Relaxed surfaces of GaNi3Pd4 (Im-3m)

Miller indices refer to the conventional cell with roughly a = 5.9 Å. A slab's termination, or an adsorbate's site, needn't be the most stable one. Unless it was free, the lattice is the bulk crystal's, which may come from another functional.

A (110) slab (3 Ga, 9 Ni and 12 Pd atoms), relaxed in PBEsol with the first 8 atoms held:
24
Lattice="5.1134 0 0 -1.7045 4.8209 0 0 0 24.7176" pbc="T T F"
Pd 0.852 1.205 11.315
Ni 3.409 1.205 11.315
Ni 0 3.616 11.315
Pd 2.557 3.616 11.315
Ga 0 0 13.403
Pd 2.557 0 13.403
Pd -0.852 2.41 13.403
Ni 1.704 2.41 13.403
Ni 3.46 1.169 7.219
Pd 0.886 1.253 7.171
Pd 2.523 3.568 7.171
Ni -0.051 3.652 7.219
Ni 0 0 9.186
Ga 1.704 2.41 9.223
Pd 2.557 0 9.26
Pd -0.852 2.41 9.26
Pd 0.869 1.23 15.479
Ni 3.425 1.194 15.488
Ni -0.017 3.627 15.488
Pd 2.54 3.591 15.479
Ni 0 0 17.48
Pd 2.557 0 17.548
Pd -0.852 2.41 17.548
Ga 1.704 2.41 17.666

A (211) slab (5 Ga, 15 Ni and 20 Pd atoms), relaxed in PBEsol with the first 16 atoms held:
40
Lattice="5.1134 0 0 0 8.3501 0 0 0 25.1271" pbc="T T F"
Ni 0 0 10.756
Pd 2.557 0 10.756
Ga 0 4.175 10.756
Pd 2.557 4.175 10.756
Pd 0.852 2.088 11.961
Ni 3.409 2.088 11.961
Pd 0.852 6.263 11.961
Ni 3.409 6.263 11.961
Ga 1.704 0 13.166
Pd 4.261 0 13.166
Ni 1.704 4.175 13.166
Pd 4.261 4.175 13.166
Ni 0 2.088 14.371
Pd 2.557 2.088 14.371
Ni 0 6.263 14.371
Pd 2.557 6.263 14.371
Pd 2.472 2.104 7.29
Ni 5.02 2.198 7.344
Pd 2.472 6.246 7.29
Ni 5.02 6.152 7.344
Ga 3.476 0 8.095
Ni 3.637 4.175 8.179
Pd 0.844 0 8.27
Pd 1.019 4.175 8.368
Ni 1.596 2.043 9.587
Pd 4.16 2.071 9.615
Ni 1.596 6.307 9.587
Pd 4.16 6.279 9.615
Pd 0.921 0 15.548
Ni 3.491 0 15.532
Pd 0.921 4.175 15.501
Ga 3.499 4.175 15.532
Pd 4.201 2.063 16.831
Pd 4.201 6.287 16.831
Ni 1.591 2.123 16.884
Ni 1.591 6.227 16.884
Ni 0.212 4.175 17.8
Pd 2.739 4.175 17.828
Ga 0.089 0 17.923
Pd 2.615 0 17.857

A (321) slab (7 Ga, 21 Ni and 28 Pd atoms), relaxed in PBEsol with the first 20 atoms held:
56
Lattice="5.1134 0 0 -1.7045 12.755 0 0 0 25.3262" pbc="T T F"
Ni 1.704 0.911 11.085
Pd 4.261 0.911 11.085
Pd 0.852 7.289 11.085
Ga 3.409 7.289 11.085
Ni 1.704 5.011 11.874
Pd 4.261 5.011 11.874
Pd 0.852 11.388 11.874
Ni 3.409 11.388 11.874
Ga 0 2.733 12.663
Pd 2.557 2.733 12.663
Pd -0.852 9.111 12.663
Ni 1.704 9.111 12.663
Pd 0.852 0.456 13.452
Ni 3.409 0.456 13.452
Ni 0 6.833 13.452
Pd 2.557 6.833 13.452
Pd 0.852 4.555 14.241
Ni 3.409 4.555 14.241
Ga 0 10.933 14.241
Pd 2.557 10.933 14.241
Pd 2.326 12.244 7.294
Ni -0.263 12.264 7.344
Ga 1.63 3.699 8.023
Pd 0.799 10.004 7.964
Ni 3.382 10.035 7.997
Pd 4.211 3.634 8.055
Ni 0.078 1.354 8.596
Pd 2.586 1.424 8.654
Pd -0.879 7.758 8.748
Ni 1.666 7.759 8.75
Ni 0.191 5.521 9.405
Pd 2.705 5.517 9.448
Ga 1.556 11.849 9.539
Pd -0.974 11.852 9.593
Pd 0.773 3.171 10.323
Ni 3.314 3.19 10.334
Ni -0.05 9.569 10.289
Pd 2.506 9.571 10.316
Ni 1.708 2.269 15.014
Pd 4.263 2.265 15.003
Ni 3.518 8.624 14.989
Pd 0.955 8.651 14.958
Ni 0.105 0.033 15.781
Pd 2.651 0.009 15.756
Pd 4.172 6.327 15.878
Ga 1.549 6.29 16.08
Ni 0.02 4.03 16.558
Pd 2.583 4.046 16.584
Pd -1.049 10.474 16.613
Ni 1.451 10.44 16.784
Pd 2.594 8.219 17.237
Ni 0.044 8.304 17.18
Pd 0.993 1.8 17.384
Ga 3.546 1.89 17.482
Ni 0.094 12.212 17.969
Pd 2.634 12.372 18.027

A (111) slab (7 Ga, 21 Ni and 28 Pd atoms), relaxed in PBEsol with the first 20 atoms held:
56
Lattice="8.3501 0 0 4.1751 7.2314 0 0 0 26.2112" pbc="T T F"
Pd 4.175 2.41 11.401
Pd 8.35 2.41 11.401
Pd 6.263 6.026 11.401
Pd 10.438 6.026 11.401
Ga 0 0 12.253
Ni 4.175 0 12.253
Ni 2.088 3.616 12.253
Ni 6.263 3.616 12.253
Pd 2.088 1.205 13.106
Pd 6.263 1.205 13.106
Pd 4.175 4.821 13.106
Pd 8.35 4.821 13.106
Ga 4.175 2.41 13.958
Ni 8.35 2.41 13.958
Ni 6.263 6.026 13.958
Ni 10.438 6.026 13.958
Pd 0 0 14.81
Pd 4.175 0 14.81
Pd 2.088 3.616 14.81
Pd 6.263 3.616 14.81
Ga 8.35 0.019 7.298
Ni 8.35 7.12 7.419
Pd 2.086 1.222 8.033
Pd 6.264 1.222 8.033
Pd 4.175 4.865 8.104
Pd 8.35 4.729 8.163
Ga 4.175 2.415 8.703
Ni 6.302 6.077 8.753
Ni 10.398 6.077 8.753
Ni 8.35 2.326 8.883
Pd 2.117 3.617 9.608
Pd 6.233 3.617 9.608
Pd 4.175 0.026 9.802
Pd 4.175 7.183 9.779
Ni 2.08 1.236 10.565
Ni 6.27 1.236 10.565
Ni 4.175 4.775 10.596
Ga 8.35 4.795 10.581
Ni 2.084 1.231 15.617
Ni 6.266 1.231 15.617
Ga 8.35 4.785 15.638
Ni 4.175 4.769 15.664
Pd 6.255 6.052 16.399
Pd 10.446 6.052 16.399
Pd 4.175 2.359 16.594
Pd 8.35 2.365 16.582
Ni 2.141 3.66 17.374
Ni 6.209 3.66 17.374
Ni 8.35 7.125 17.538
Ga 8.35 0.017 17.652
Pd 2.114 1.226 18.083
Pd 6.237 1.226 18.083
Pd 8.35 4.678 18.09
Pd 4.175 4.862 18.165
Ni 6.36 5.997 18.78
Ni 10.34 5.997 18.78
